Relaxed crystal structures

Ca2CuTaO6 (P21/c), relaxed in r2SCAN+U:
{"group": "P2_1/n", "cell": {"a": 5.397, "b": 5.516, "c": 7.682, "beta": 89.63}, "sites": [["Ca", "4e", 0.9886, 0.0489, 0.248], ["Cu", "2c", 0, 0.5, 0], ["Ta", "2b", 0.5, 0, 0], ["O", "4e", 0.0866, 0.4756, 0.2505], ["O", "4e", 0.7029, 0.2918, 0.0466], ["O", "4e", 0.2052, 0.2044, 0.9566]]}

La2CuScO6 (P21/c), relaxed in r2SCAN+U:
{"group": "P2_1/n", "cell": {"a": 5.596, "b": 5.637, "c": 7.925, "beta": 89.73}, "sites": [["La", "4e", 0.9915, 0.0372, 0.2492], ["Cu", "2c", 0, 0.5, 0], ["Sc", "2b", 0.5, 0, 0], ["O", "4e", 0.082, 0.4807, 0.2449], ["O", "4e", 0.7174, 0.2924, 0.044], ["O", "4e", 0.2066, 0.216, 0.9562]]}
